Relaxed surfaces of UReB4 (Pbam)

Miller indices refer to the conventional cell with roughly a = 5.9 Å, b = 11.5 Å, c = 3.6 Å. A slab's termination, or an adsorbate's site, needn't be the most stable one. Unless it was free, the lattice is the bulk crystal's, which may come from another functional.

A (201) slab (96 B, 24 Re and 24 U atoms, net moment 0.5 μB), relaxed in r2SCAN:
144
Lattice="9.3659 0 0 0 11.5195 0 0 0 28.8476" pbc="T T F"
B 0.366 7.848 7.906
B 5.049 9.431 7.906
U 7.008 7.537 8.123
U 2.325 9.742 8.123
B 0.121 6.229 8.18
B 4.686 6.313 8.231
B 0.003 10.966 8.231
B 4.804 11.051 8.18
Re 2.239 6.77 8.316
Re 6.922 10.509 8.316
B 4.324 7.961 8.496
B 9.007 9.319 8.496
B 8.841 2.216 8.998
B 4.159 3.543 8.998
B 8.444 0.563 9.074
B 3.761 5.196 9.074
B 3.647 0.382 9.19
Re 1.303 1.034 9.238
U 6.05 1.702 9.215
U 1.367 4.058 9.215
Re 5.986 4.725 9.238
B 8.33 5.378 9.19
B 3.353 2.145 9.582
B 8.036 3.615 9.582
B 3.166 7.919 10.015
B 7.849 9.361 10.015
B 2.863 6.128 10.387
B 7.445 6.298 10.41
B 2.762 10.981 10.41
B 7.546 11.152 10.387
Re 5.091 6.842 10.508
U 0.473 7.475 10.47
U 5.156 9.804 10.47
Re 0.408 10.437 10.508
B 7.128 7.968 10.854
B 2.445 9.311 10.854
B 2.231 2.22 11.067
B 6.914 3.54 11.067
B 1.892 0.538 11.463
Re 4.219 1.071 11.462
U 8.895 1.712 11.548
U 4.212 4.048 11.548
Re 8.902 4.689 11.462
B 6.575 5.221 11.463
B 6.499 0.376 11.589
B 1.816 5.384 11.589
B 6.199 2.163 11.921
B 1.516 3.597 11.921
B 5.939 7.927 12.315
B 1.256 9.352 12.315
B 5.638 6.127 12.663
U 3.252 7.487 12.726
U 7.935 9.793 12.726
B 0.955 11.152 12.663
B 0.884 6.295 12.769
Re 7.896 6.839 12.774
Re 3.213 10.44 12.774
B 5.567 10.984 12.769
B 0.554 7.97 13.176
B 5.237 9.309 13.176
B 5.019 2.212 13.371
B 0.336 3.547 13.371
B 4.689 0.541 13.793
Re 7.038 1.082 13.775
U 2.318 1.723 13.827
U 7.001 4.037 13.827
Re 2.355 4.678 13.775
B 0.006 5.219 13.793
B 9.305 0.376 13.89
B 4.622 5.383 13.89
B 9.007 2.165 14.241
B 4.324 3.595 14.241
B 8.733 7.925 14.607
B 4.05 9.355 14.607
B 8.435 6.136 14.958
U 6.056 7.483 15.021
U 1.373 9.796 15.021
B 3.752 11.143 14.958
B 3.685 6.3 15.055
Re 1.336 6.842 15.073
Re 6.019 10.438 15.073
B 8.368 10.979 15.055
B 3.355 7.972 15.477
B 8.038 9.307 15.477
B 7.82 2.211 15.672
B 3.137 3.549 15.672
B 7.489 0.535 16.079
Re 0.478 1.079 16.073
U 5.121 1.727 16.121
U 0.438 4.033 16.121
Re 5.161 4.681 16.073
B 2.806 5.225 16.079
B 2.736 0.368 16.184
B 7.418 5.392 16.184
B 2.435 2.168 16.532
B 7.118 3.592 16.532
B 2.175 7.922 16.927
B 6.858 9.357 16.927
B 1.875 6.135 17.258
U 8.845 7.471 17.3
U 4.162 9.808 17.3
B 6.558 11.144 17.258
B 6.482 6.298 17.384
Re 4.155 6.831 17.386
Re 8.838 10.449 17.386
B 1.799 10.981 17.384
B 6.142 7.98 17.781
B 1.459 9.3 17.781
B 1.246 2.208 17.994
B 5.929 3.551 17.994
Re 3.283 1.082 18.34
Re 7.966 4.677 18.34
B 0.928 0.538 18.438
U 7.901 1.715 18.378
U 3.218 4.045 18.378
B 5.611 5.221 18.438
B 5.51 0.368 18.461
B 0.827 5.392 18.461
B 5.208 2.159 18.833
B 0.525 3.601 18.833
B 5.021 7.905 19.265
B 0.338 9.375 19.265
Re 7.07 6.794 19.61
U 2.324 7.462 19.632
U 7.007 9.817 19.632
Re 2.387 10.485 19.61
B 4.727 6.141 19.658
B 0.044 11.138 19.658
B 9.296 6.323 19.774
B 8.898 7.976 19.85
B 4.215 9.303 19.85
B 4.613 10.956 19.774
B 4.05 2.201 20.352
B 8.733 3.559 20.352
Re 6.135 1.01 20.532
Re 1.452 4.749 20.532
B 3.688 0.553 20.617
B 8.371 5.206 20.617
B 8.253 0.469 20.668
U 1.366 1.777 20.725
U 6.049 3.982 20.725
B 3.57 5.291 20.668
B 8.008 2.088 20.942
B 3.325 3.671 20.942

A (120) slab (96 B, 24 Re and 24 U atoms), relaxed in r2SCAN with the first 52 atoms held:
144
Lattice="7.2459 0 0 0 16.5401 0 0 0 27.7597" pbc="T T F"
U 0 1.22 11.783
U 3.623 1.22 11.783
B 1.811 8.73 11.843
B 5.434 8.73 11.843
U 0 14.016 12.186
U 3.623 14.016 12.186
B 1.811 11.976 12.295
B 5.434 11.976 12.295
B 1.811 10.268 12.681
B 5.434 10.268 12.681
Re 0 4.176 12.819
Re 3.623 4.176 12.819
B 1.811 5.664 12.945
B 5.434 5.664 12.945
B 1.811 16.009 12.861
B 5.434 16.009 12.861
B 1.811 7.418 13.173
B 5.434 7.418 13.173
B 1.811 2.713 13.258
B 5.434 2.713 13.258
Re 0 8.811 13.334
Re 3.623 8.811 13.334
Re 0 11.493 13.744
Re 3.623 11.493 13.744
B 1.811 1.051 13.819
B 5.434 1.051 13.819
B 1.811 12.887 13.905
B 5.434 12.887 13.905
B 1.811 14.64 14.133
B 5.434 14.64 14.133
B 1.811 4.296 14.217
B 5.434 4.296 14.217
Re 0 16.128 14.259
Re 3.623 16.128 14.259
B 1.811 10.036 14.397
B 5.434 10.036 14.397
B 1.811 8.328 14.783
B 5.434 8.328 14.783
U 0 6.288 14.892
U 3.623 6.288 14.892
B 1.811 11.575 15.235
B 5.434 11.575 15.235
U 0 2.544 15.294
U 3.623 2.544 15.294
B 1.811 0.614 15.515
B 5.434 0.614 15.515
B 1.811 15.432 15.696
B 5.434 15.432 15.696
U 0 13.502 15.917
U 3.623 13.502 15.917
B 1.811 4.471 15.976
B 5.434 4.471 15.976
U 0 1.765 8.085
U 3.623 1.765 8.085
B 1.811 12.987 8.081
B 5.434 12.987 8.081
B 1.811 16.353 8.288
B 5.434 16.353 8.288
B 1.811 14.637 8.464
B 5.434 14.637 8.464
B 1.811 3.632 8.845
B 5.434 3.632 8.845
Re 0 8.448 8.781
Re 3.623 8.448 8.781
B 1.811 9.861 8.932
B 5.434 9.861 8.932
B 1.811 11.617 9.099
B 5.434 11.617 9.099
Re 0 13.109 9.122
Re 3.623 13.109 9.122
B 1.811 7.034 9.195
B 5.434 7.034 9.195
Re 0 15.712 9.604
Re 3.623 15.712 9.604
B 1.811 5.316 9.672
B 5.434 5.316 9.672
B 1.811 0.612 9.834
B 5.434 0.612 9.834
B 1.811 2.335 10.073
B 5.434 2.335 10.073
Re 0 3.883 10.118
Re 3.623 3.883 10.118
B 1.811 8.539 10.112
B 5.434 8.539 10.112
B 1.811 14.311 10.243
B 5.434 14.311 10.243
U 0 10.506 10.7
U 3.623 10.506 10.7
B 1.811 12.596 10.668
B 5.434 12.596 10.668
U 0 6.802 11.067
U 3.623 6.802 11.067
B 1.811 15.842 11.114
B 5.434 15.842 11.114
B 1.811 4.884 11.384
B 5.434 4.884 11.384
B 1.811 3.164 11.59
B 5.434 3.164 11.59
U 0 9.77 16.323
U 3.623 9.77 16.323
B 1.811 7.712 16.413
B 5.434 7.712 16.413
B 1.811 6.005 16.837
B 5.434 6.005 16.837
B 1.811 11.745 16.991
B 5.434 11.745 16.991
Re 0 16.46 16.968
Re 3.623 16.46 16.968
B 1.811 1.402 17.086
B 5.434 1.402 17.086
B 1.811 3.162 17.273
B 5.434 3.162 17.273
B 1.811 15.001 17.395
B 5.434 15.001 17.395
Re 0 4.587 17.498
Re 3.623 4.587 17.498
Re 0 7.199 17.867
Re 3.623 7.199 17.867
B 1.811 13.311 17.928
B 5.434 13.311 17.928
B 1.811 8.641 17.978
B 5.434 8.641 17.978
B 1.811 10.397 18.203
B 5.434 10.397 18.203
B 1.811 0.058 18.351
B 5.434 0.058 18.351
Re 0 11.892 18.512
Re 3.623 11.892 18.512
B 1.811 5.769 18.611
B 5.434 5.769 18.611
B 1.811 4.005 18.812
B 5.434 4.005 18.812
U 0 2.066 19.005
U 3.623 2.066 19.005
B 1.811 7.426 19.255
B 5.434 7.426 19.255
U 0 14.764 19.396
U 3.623 14.764 19.396
B 1.811 12.855 19.609
B 5.434 12.855 19.609
B 1.811 11.156 19.77
B 5.434 11.156 19.77
U 0 9.239 19.976
U 3.623 9.239 19.976

A (141) slab (160 B, 40 Re and 40 U atoms), relaxed in r2SCAN with the first 92 atoms held:
240
Lattice="13.906 0 0 6.3549 16.9024 0 0 0 25.5271" pbc="T T F"
B 9.123 10.009 10.857
B 16.076 10.009 10.857
Re 8.297 12.294 10.936
Re 15.25 12.294 10.936
B 10.399 11.201 10.994
B 17.352 11.201 10.994
B 9.05 15.868 10.985
B 16.003 15.868 10.985
U 6.348 16.546 11.019
U 13.301 16.546 11.019
B 6.517 13.82 11.055
B 13.47 13.82 11.055
B 4.688 1.103 11.495
B 11.641 1.103 11.495
B 6.04 2.222 11.485
B 12.993 2.222 11.485
B 3.613 6.407 11.925
B 10.566 6.407 11.925
U 3.782 3.682 11.961
U 10.735 3.682 11.961
B 8.034 4.36 11.995
B 14.987 4.36 11.995
Re 8.786 7.933 12.044
Re 15.739 7.933 12.044
B 6.685 9.027 11.986
B 13.638 9.027 11.986
B 7.961 10.219 12.123
B 14.914 10.219 12.123
B 8.605 16.809 12.394
B 15.558 16.809 12.394
U 5.704 11.572 12.483
U 12.656 11.572 12.483
B 9.999 12.242 12.47
B 16.952 12.242 12.47
B 5.578 14.345 12.459
B 12.531 14.345 12.459
Re 10.83 15.878 12.515
Re 17.783 15.878 12.515
Re 1.188 2.087 12.572
Re 8.141 2.087 12.572
B 6.44 3.62 12.628
B 13.393 3.62 12.628
B 8.972 5.723 12.618
B 15.925 5.723 12.618
U 6.315 6.393 12.604
U 13.268 6.393 12.604
B 3.413 1.155 12.693
B 10.366 1.155 12.693
B 4.058 7.746 12.964
B 11.011 7.746 12.964
Re 10.185 10.031 13.044
Re 17.138 10.031 13.044
B 5.333 8.938 13.101
B 12.286 8.938 13.101
B 10.938 13.605 13.092
B 17.891 13.605 13.092
U 8.236 14.283 13.126
U 15.189 14.283 13.126
B 8.405 11.557 13.162
B 15.358 11.557 13.162
B 5.978 15.743 13.602
B 12.931 15.743 13.602
B 7.33 16.861 13.593
B 14.283 16.861 13.593
B 5.501 4.145 14.032
B 12.454 4.145 14.032
U 5.67 1.419 14.068
U 12.623 1.419 14.068
B 2.968 2.097 14.102
B 9.921 2.097 14.102
B 8.573 6.764 14.093
B 15.526 6.764 14.093
Re 3.721 5.67 14.151
Re 10.674 5.67 14.151
B 9.848 7.956 14.231
B 16.801 7.956 14.231
B 10.493 14.546 14.501
B 17.446 14.546 14.501
U 7.591 9.309 14.591
U 14.544 9.309 14.591
B 4.934 9.979 14.577
B 11.887 9.979 14.577
B 7.466 12.082 14.566
B 14.419 12.082 14.566
Re 5.765 13.615 14.623
Re 12.718 13.615 14.623
B 3.907 3.46 14.725
B 10.86 3.46 14.725
U 8.202 4.13 14.711
U 15.155 4.13 14.711
Re 9.431 16.726 14.679
Re 16.384 16.726 14.679
U 6.867 8.265 7.763
U 13.82 8.265 7.763
B 6.686 10.917 7.79
B 13.639 10.917 7.79
B 4.239 8.793 7.931
B 11.192 8.793 7.931
B 9.998 13.529 7.941
B 16.951 13.529 7.941
Re 4.959 12.532 8.037
Re 11.912 12.532 8.037
B 11.269 14.631 7.976
B 18.222 14.631 7.976
B 5.527 4.461 8.217
B 12.48 4.461 8.217
B 2.29 2.017 8.312
B 9.243 2.017 8.312
U 8.899 16.119 8.253
U 15.852 16.119 8.253
Re 4.489 6.667 8.419
Re 11.442 6.667 8.419
B 5.151 10.246 8.355
B 12.104 10.246 8.355
U 9.407 10.887 8.353
U 16.36 10.887 8.353
B 6.268 16.668 8.435
B 13.221 16.668 8.435
Re 7.62 3.501 8.473
Re 14.573 3.501 8.473
B 6.675 5.64 8.483
B 13.628 5.64 8.483
B 9.748 8.129 8.463
B 16.701 8.129 8.463
B 7.203 12.329 8.627
B 14.156 12.329 8.627
B 0.78 1.198 8.838
B 7.733 1.198 8.838
B 8.503 13.486 8.826
B 15.456 13.486 8.826
U 5.039 1.933 8.851
U 11.992 1.933 8.851
Re 6.374 14.544 8.855
Re 13.327 14.544 8.855
B 11.624 16.089 8.858
B 18.577 16.089 8.858
B 4.181 4.485 9.317
B 11.134 4.485 9.317
B 2.81 3.372 9.382
B 9.763 3.372 9.382
U 8.86 5.94 9.812
U 15.813 5.94 9.812
B 8.684 8.663 9.796
B 15.637 8.663 9.796
B 6.178 6.618 9.895
B 13.131 6.618 9.895
B 4.791 11.264 9.887
B 11.744 11.264 9.887
Re 6.888 10.198 9.967
Re 13.841 10.198 9.967
B 6.107 12.439 10.037
B 13.06 12.439 10.037
B 7.302 2.162 10.263
B 14.255 2.162 10.263
B 10.634 16.607 10.322
B 17.587 16.607 10.322
Re 2.594 1.251 10.402
Re 9.547 1.251 10.402
U 10.787 13.821 10.427
U 17.74 13.821 10.427
B 8.132 14.493 10.35
B 15.085 14.493 10.35
Re 6.255 4.376 10.48
Re 13.208 4.376 10.48
B 4.569 5.863 10.519
B 11.522 5.863 10.519
B 7.109 7.982 10.503
B 14.062 7.982 10.503
U 4.43 8.629 10.524
U 11.383 8.629 10.524
B 1.534 3.415 10.581
B 8.487 3.415 10.581
B 1.386 1.357 14.771
B 8.339 1.357 14.771
B 11.675 15.794 14.815
B 18.628 15.794 14.815
B 5.912 5.518 15.058
B 12.865 5.518 15.058
Re 5.123 7.758 15.124
Re 12.076 7.758 15.124
B 7.221 6.692 15.203
B 14.174 6.692 15.203
B 5.852 11.352 15.191
B 12.805 11.352 15.191
U 10.112 12.027 15.188
U 17.065 12.027 15.188
B 10.292 9.292 15.281
B 17.245 9.292 15.281
B 7.844 13.488 15.728
B 14.797 13.488 15.728
B 9.215 14.584 15.678
B 16.168 14.584 15.678
B 7.356 1.864 16.236
B 14.309 1.864 16.236
Re 5.648 3.402 16.241
Re 12.601 3.402 16.241
U 6.997 16.04 16.223
U 13.95 16.04 16.223
B 3.523 4.466 16.269
B 10.476 4.466 16.269
B 11.266 16.715 16.258
B 18.219 16.715 16.258
B 4.82 5.623 16.473
B 11.773 5.623 16.473
B 5.769 1.268 16.657
B 12.722 1.268 16.657
U 9.562 7.049 16.735
U 16.515 7.049 16.735
B 6.838 7.731 16.736
B 13.791 7.731 16.736
Re 7.583 11.348 16.723
Re 14.536 11.348 16.723
B 5.449 12.283 16.717
B 12.402 12.283 16.717
Re 11.293 14.311 16.706
Re 18.246 14.311 16.706
B 9.739 15.92 16.746
B 16.692 15.92 16.746
U 3.141 1.82 16.835
U 10.094 1.82 16.835
B 9.299 9.795 16.753
B 16.252 9.795 16.753
B 6.548 13.546 16.844
B 13.501 13.546 16.844
B 7.706 3.325 17.134
B 14.659 3.325 17.134
Re 7.061 5.426 17.057
Re 14.014 5.426 17.057
B 7.698 9.203 17.141
B 14.651 9.203 17.141
B 2.029 4.419 17.171
B 8.982 4.419 17.171
B 5.31 7.049 17.298
B 12.263 7.049 17.298
U 5.048 9.752 17.333
U 12.001 9.752 17.333
B 9.725 11.211 17.545
B 16.678 11.211 17.545
B 10.868 12.362 17.569
B 17.821 12.362 17.569

A (010) slab (32 B, 8 Re and 8 U atoms), relaxed in r2SCAN:
48
Lattice="5.9345 0 0 0 7.2459 0 0 0 25.5951" pbc="T T F"
B 0.067 1.811 7.814
B 0.067 5.434 7.814
B 4.22 1.811 7.866
B 4.22 5.434 7.866
U 2.216 0 8.133
U 2.216 3.623 8.133
Re 5.141 0 8.781
Re 5.141 3.623 8.781
B 0.712 1.811 9.402
B 0.712 5.434 9.402
B 3.759 1.811 9.597
B 3.759 5.434 9.597
B 2.184 1.811 10.292
B 2.184 5.434 10.292
B 5.269 1.811 10.478
B 5.269 5.434 10.478
Re 0.813 0 10.979
Re 0.813 3.623 10.979
U 3.723 0 11.642
U 3.723 3.623 11.642
B 1.713 1.811 12.083
B 5.79 1.811 12.138
B 1.713 5.434 12.083
B 5.79 5.434 12.138
B 2.823 1.811 13.457
B 4.68 1.811 13.512
B 2.823 5.434 13.457
B 4.68 5.434 13.512
U 0.756 0 13.953
U 0.756 3.623 13.953
Re 3.78 0 14.616
Re 3.78 3.623 14.616
B 2.301 1.811 15.117
B 2.301 5.434 15.117
B 5.151 1.811 15.303
B 5.151 5.434 15.303
B 0.792 1.811 15.998
B 0.792 5.434 15.998
B 3.68 1.811 16.194
B 3.68 5.434 16.194
Re 2.174 0 16.815
Re 2.174 3.623 16.815
U 5.184 0 17.463
U 5.184 3.623 17.463
B 1.252 1.811 17.73
B 1.252 5.434 17.73
B 3.034 1.811 17.781
B 3.034 5.434 17.781

A (111) slab (128 B, 32 Re and 32 U atoms), relaxed in r2SCAN with the first 74 atoms held:
192
Lattice="12.9583 0 0 -5.4357 12.7996 0 0 0 27.788" pbc="T T F"
B 10.267 0.55 11.624
B 7.55 6.949 11.624
B 4.46 0.835 11.819
B 1.742 7.235 11.819
B 6.265 1.167 12.048
Re 10.218 4.28 11.988
B 3.547 7.567 12.048
Re 7.5 10.68 11.988
B 1.258 1.378 12.192
B -1.46 7.777 12.192
Re 7.545 4.665 12.252
Re 4.828 11.065 12.252
B 3.063 1.71 12.421
B 0.345 8.11 12.421
B 10.214 1.995 12.616
B 7.496 8.395 12.616
U -0.144 5.449 12.791
Re 2.988 5.481 12.813
U -2.861 11.849 12.791
Re 0.27 11.881 12.813
B 6.992 2.496 12.96
B 4.275 8.896 12.96
B 0.367 2.731 13.122
B 8.718 2.746 13.132
B -2.351 9.131 13.122
B 6 9.146 13.132
B 11.59 3.014 13.316
B 8.872 9.414 13.316
B 3.19 3.15 13.409
B 0.472 9.55 13.409
U 8.368 0.145 13.543
U 5.651 6.545 13.543
U 12.113 0.349 13.683
U 9.395 6.748 13.683
B 1.615 3.744 13.817
B -1.103 10.144 13.817
B 6.173 3.88 13.911
B 3.455 10.28 13.911
B 9.045 4.148 14.095
B 4.438 4.163 14.105
B 6.328 10.548 14.095
B 1.72 10.563 14.105
B 10.771 4.398 14.266
B 8.053 10.798 14.266
Re 1.817 1.413 14.414
U 4.948 1.445 14.436
Re -0.901 7.813 14.414
U 2.231 7.844 14.436
B 7.55 4.898 14.61
B 4.832 11.298 14.61
B 1.742 5.184 14.806
B -0.976 11.583 14.806
Re 10.218 2.229 14.974
B 3.547 5.516 15.034
Re 7.5 8.629 14.974
B 0.829 11.916 15.034
Re 7.545 2.614 15.239
B -1.46 5.727 15.179
Re 4.828 9.014 15.239
B -4.178 12.126 15.179
B 0.345 6.059 15.407
B -2.373 12.459 15.407
B 7.496 6.344 15.603
B 4.778 12.744 15.603
U -0.144 3.398 15.777
Re 2.988 3.43 15.799
U -2.861 9.798 15.777
Re 0.27 9.83 15.799
B 6.992 0.445 15.947
B 4.275 6.845 15.947
B 0.367 0.68 16.108
B 8.718 0.695 16.118
B -2.351 7.08 16.108
B 6 7.095 16.118
U -0.803 4.373 7.773
U -3.521 10.773 7.773
B 11.761 1.708 8.231
B 9.043 8.108 8.231
B 0.43 2.057 8.467
U 4.943 5.537 8.493
B -2.287 8.456 8.467
U 2.225 11.937 8.493
Re 1.846 5.512 8.645
Re -0.871 11.912 8.645
B 10.397 2.522 8.78
B 7.679 8.922 8.78
B 4.512 2.902 9.006
B 1.794 9.302 9.006
Re 12.919 0.056 9.084
Re 10.201 6.456 9.084
B 6.117 3.248 9.23
B 1.253 3.42 9.192
B 3.399 9.647 9.23
B -1.465 9.819 9.192
Re 10.357 0.449 9.351
B 3.062 3.764 9.375
Re 7.639 6.848 9.351
B 0.344 10.164 9.375
B 10.201 4.06 9.552
B 7.483 10.46 9.552
U 2.635 1.094 9.718
U -0.083 7.493 9.718
Re 5.602 1.221 9.813
Re 2.884 7.621 9.813
B 6.982 4.587 9.916
B 4.264 10.987 9.916
B 8.705 4.828 10.024
B 5.987 11.228 10.024
B 0.359 4.729 10.15
B -2.359 11.129 10.15
B -1.376 5.025 10.304
B -4.094 11.425 10.304
B 3.204 5.193 10.425
B 0.486 11.593 10.425
U 8.333 2.25 10.498
U 5.615 8.65 10.498
U -0.835 2.389 10.79
U -3.553 8.789 10.79
B 1.602 5.76 10.856
B 6.17 5.941 10.911
B -1.116 12.16 10.856
B 3.452 12.341 10.911
B 9.047 6.146 11.13
B 4.441 6.242 11.098
B 6.329 12.546 11.13
B 1.724 12.642 11.098
B 0.556 0.032 11.259
B -2.162 6.432 11.259
Re 1.834 3.442 11.427
Re -0.884 9.842 11.427
U 4.928 3.551 11.53
U 2.211 9.95 11.53
B 11.597 0.986 16.303
B 8.879 7.386 16.303
B 3.19 1.109 16.436
B 0.472 7.509 16.436
U 5.635 4.482 16.494
U 2.917 10.882 16.494
U 9.414 4.634 16.678
U 6.696 11.033 16.678
B 1.602 1.719 16.814
B -1.116 8.119 16.814
B 6.183 1.859 16.898
B 3.466 8.259 16.898
B 4.451 2.145 17.103
B 1.734 8.545 17.103
B 9.061 2.065 17.183
B 6.343 8.465 17.183
B 10.79 2.348 17.282
Re -0.871 5.779 17.347
B 8.072 8.748 17.282
Re -3.589 12.179 17.347
U 2.205 5.73 17.434
U -0.513 12.13 17.434
B 7.565 2.853 17.645
B 4.847 9.253 17.645
B 1.74 3.128 17.844
B -0.977 9.527 17.844
Re 10.172 0.141 17.914
Re 7.454 6.541 17.914
B 3.562 3.46 18.083
B -1.426 3.739 18.147
B 0.844 9.859 18.083
B -4.144 10.139 18.147
Re 7.589 0.55 18.168
Re 4.871 6.95 18.168
B 0.331 4.079 18.387
B -2.387 10.479 18.387
B 7.464 4.388 18.541
B 4.746 10.788 18.541
Re 2.968 1.31 18.749
Re 0.25 7.71 18.749
U -0.178 1.319 18.799
U -2.895 7.719 18.799
B 4.324 4.882 18.908
B 1.607 11.281 18.908
B 10.597 5.113 19.02
B 6.009 5.2 18.969
B 8.899 5.396 18.993
B 7.879 11.513 19.02
B 3.291 11.6 18.969
B 6.182 11.795 18.993
B 0.443 5.556 19.319
B -2.275 11.956 19.319
U 5.682 2.49 19.509
U 2.965 8.89 19.509
B -1.104 6.137 19.6
B 3.42 6.313 19.599
B -3.822 12.537 19.6
B 0.702 12.713 19.599
B 4.522 0.241 19.761
B 1.805 6.64 19.761

A (201) slab (96 B, 24 Re and 24 U atoms), relaxed in r2SCAN:
144
Lattice="9.3659 0 0 0 11.5195 0 0 0 28.9457" pbc="T T F"
B 6.099 2.153 7.901
B 1.416 3.607 7.901
U 3.268 1.672 8.148
U 7.951 4.088 8.148
B 0.871 0.462 8.237
B 5.839 0.521 8.178
B 1.156 5.239 8.178
B 5.554 5.298 8.237
Re 7.958 1.097 8.285
Re 3.275 4.662 8.285
B 0.602 2.189 8.49
B 5.285 3.571 8.49
B 0.382 7.869 9.111
B 5.065 9.41 9.111
B 0.066 6.156 9.185
B 4.585 6.321 9.224
B 9.268 10.958 9.224
B 4.749 11.123 9.185
U 6.973 7.458 9.256
U 2.29 9.821 9.256
Re 2.244 6.768 9.398
Re 6.927 10.512 9.398
B 4.282 7.989 9.691
B 8.965 9.291 9.691
B 8.813 2.233 10.014
B 4.13 3.527 10.014
B 8.515 0.533 10.433
Re 1.442 1.087 10.416
Re 6.125 4.672 10.416
B 3.832 5.226 10.433
B 3.709 0.381 10.462
U 6.104 1.723 10.509
U 1.421 4.037 10.509
B 8.392 5.379 10.462
B 3.422 2.151 10.849
B 8.105 3.609 10.849
B 3.142 7.939 11.181
B 7.825 9.34 11.181
B 2.835 6.155 11.55
B 7.432 6.292 11.608
Re 5.083 6.833 11.644
U 0.441 7.475 11.64
U 5.124 9.804 11.64
Re 0.4 10.446 11.644
B 2.749 10.987 11.608
B 7.518 11.125 11.55
B 7.108 7.964 12.02
B 2.425 9.315 12.02
B 2.229 2.209 12.31
B 6.912 3.551 12.31
B 1.902 0.534 12.702
Re 4.246 1.088 12.701
U 8.885 1.72 12.748
U 4.202 4.04 12.748
Re 8.929 4.672 12.701
B 6.585 5.226 12.702
B 6.513 0.372 12.805
B 1.83 5.388 12.805
B 6.213 2.169 13.172
B 1.53 3.59 13.172
B 5.929 7.928 13.479
B 1.246 9.351 13.479
B 5.627 6.139 13.846
B 0.944 11.14 13.846
Re 7.884 6.833 13.949
U 3.256 7.489 13.898
U 7.939 9.79 13.898
Re 3.201 10.446 13.949
B 0.88 6.298 13.954
B 5.563 10.982 13.954
B 0.547 7.971 14.347
B 5.23 9.308 14.347
B 5.024 2.211 14.599
B 0.341 3.549 14.599
B 4.691 0.538 14.992
Re 7.053 1.074 14.997
U 2.315 1.73 15.048
U 6.998 4.03 15.048
Re 2.37 4.686 14.997
B 0.008 5.222 14.992
B 9.309 0.38 15.1
B 4.626 5.38 15.1
B 9.008 2.168 15.466
B 4.325 3.591 15.466
B 8.724 7.929 15.773
B 4.041 9.35 15.773
B 8.424 6.132 16.14
B 3.741 11.147 16.14
B 3.669 6.293 16.243
Re 1.324 6.848 16.245
U 6.052 7.48 16.197
U 1.369 9.799 16.197
Re 6.007 10.432 16.245
B 8.352 10.986 16.243
B 3.341 7.969 16.636
B 8.024 9.311 16.636
B 7.829 2.205 16.926
B 3.146 3.555 16.926
B 7.505 0.532 17.337
Re 0.488 1.074 17.301
U 5.13 1.715 17.306
U 0.447 4.044 17.306
Re 5.171 4.686 17.301
B 2.822 5.227 17.337
B 2.736 0.395 17.395
B 7.419 5.365 17.395
B 2.429 2.179 17.765
B 7.112 3.58 17.765
B 2.149 7.911 18.096
B 6.832 9.368 18.096
U 8.833 7.482 18.437
U 4.15 9.797 18.437
B 1.862 6.141 18.484
B 6.421 6.293 18.513
Re 4.129 6.847 18.529
Re 8.812 10.432 18.529
B 1.738 10.986 18.513
B 6.545 11.139 18.484
B 6.124 7.992 18.932
B 1.441 9.287 18.932
B 1.289 2.229 19.254
B 5.972 3.531 19.254
Re 3.327 1.008 19.547
Re 8.01 4.752 19.547
B 0.986 0.561 19.722
U 7.964 1.699 19.69
U 3.281 4.061 19.69
B 5.669 5.198 19.722
B 5.505 0.397 19.761
B 5.189 2.109 19.835
B 0.506 3.651 19.835
B 0.822 5.363 19.761
B 4.97 7.949 20.456
B 0.287 9.33 20.456
B 4.7 6.222 20.709
Re 6.979 6.857 20.661
Re 2.296 10.422 20.661
B 0.017 11.057 20.709
B 9.098 6.28 20.768
U 2.303 7.432 20.798
U 6.986 9.848 20.798
B 4.415 10.999 20.768
B 8.838 7.912 21.044
B 4.155 9.367 21.044

A (001) slab (64 B, 16 Re and 16 U atoms), relaxed in r2SCAN with the first 48 atoms held:
96
Lattice="5.9345 0 0 0 11.5195 0 0 0 28.1002" pbc="T T F"
Re 3.787 1.081 11.333
U 0.748 1.721 11.333
U 3.715 4.039 11.333
Re 0.819 4.679 11.333
Re 5.115 6.841 11.333
U 2.219 7.48 11.333
U 5.187 9.799 11.333
Re 2.148 10.439 11.333
B 5.143 0.378 13.144
B 2.286 0.535 13.144
B 2.807 2.208 13.144
B 4.674 2.167 13.144
B 1.707 3.593 13.144
B 5.774 3.552 13.144
B 5.254 5.225 13.144
B 2.175 5.382 13.144
B 3.759 6.137 13.144
B 0.681 6.295 13.144
B 4.227 7.927 13.144
B 0.16 7.967 13.144
B 3.127 9.312 13.144
B 1.26 9.352 13.144
B 3.648 10.984 13.144
B 0.792 11.142 13.144
Re 3.787 1.081 14.956
U 0.748 1.721 14.956
U 3.715 4.039 14.956
Re 0.819 4.679 14.956
Re 5.115 6.841 14.956
U 2.219 7.48 14.956
U 5.187 9.799 14.956
Re 2.148 10.439 14.956
B 5.143 0.378 16.767
B 2.286 0.535 16.767
B 2.807 2.208 16.767
B 4.674 2.167 16.767
B 1.707 3.593 16.767
B 5.774 3.552 16.767
B 5.254 5.225 16.767
B 2.175 5.382 16.767
B 3.759 6.137 16.767
B 0.681 6.295 16.767
B 4.227 7.927 16.767
B 0.16 7.967 16.767
B 3.127 9.312 16.767
B 1.26 9.352 16.767
B 3.648 10.984 16.767
B 0.792 11.142 16.767
U 0.786 1.736 7.599
U 3.753 4.02 7.599
U 2.182 7.499 7.599
U 5.148 9.783 7.599
Re 3.767 1.059 7.822
Re 0.802 4.703 7.822
Re 5.133 6.817 7.822
Re 2.168 10.46 7.822
B 5.14 0.376 9.514
B 2.283 0.547 9.531
B 2.837 2.225 9.518
B 4.691 2.168 9.532
B 5.804 3.535 9.517
B 1.723 3.592 9.532
B 5.25 5.212 9.53
B 2.173 5.384 9.515
B 3.761 6.136 9.515
B 0.684 6.307 9.53
B 4.211 7.927 9.532
B 0.13 7.984 9.517
B 3.098 9.295 9.518
B 1.244 9.352 9.532
B 3.651 10.972 9.531
B 0.794 11.143 9.514
Re 3.761 1.028 18.518
Re 0.794 4.732 18.518
Re 5.141 6.788 18.518
Re 2.173 10.492 18.518
U 0.759 1.73 18.699
U 3.726 4.03 18.699
U 2.208 7.49 18.699
U 5.175 9.79 18.699
B 5.145 0.373 20.183
B 2.805 2.221 20.21
B 4.674 2.167 20.206
B 5.772 3.539 20.21
B 1.707 3.593 20.206
B 2.178 5.387 20.183
B 3.757 6.133 20.183
B 4.228 7.927 20.206
B 0.163 7.981 20.21
B 3.13 9.298 20.21
B 1.26 9.353 20.206
B 0.789 11.147 20.183
B 2.309 0.518 20.317
B 5.276 5.242 20.317
B 0.659 6.278 20.317
B 3.626 11.001 20.317
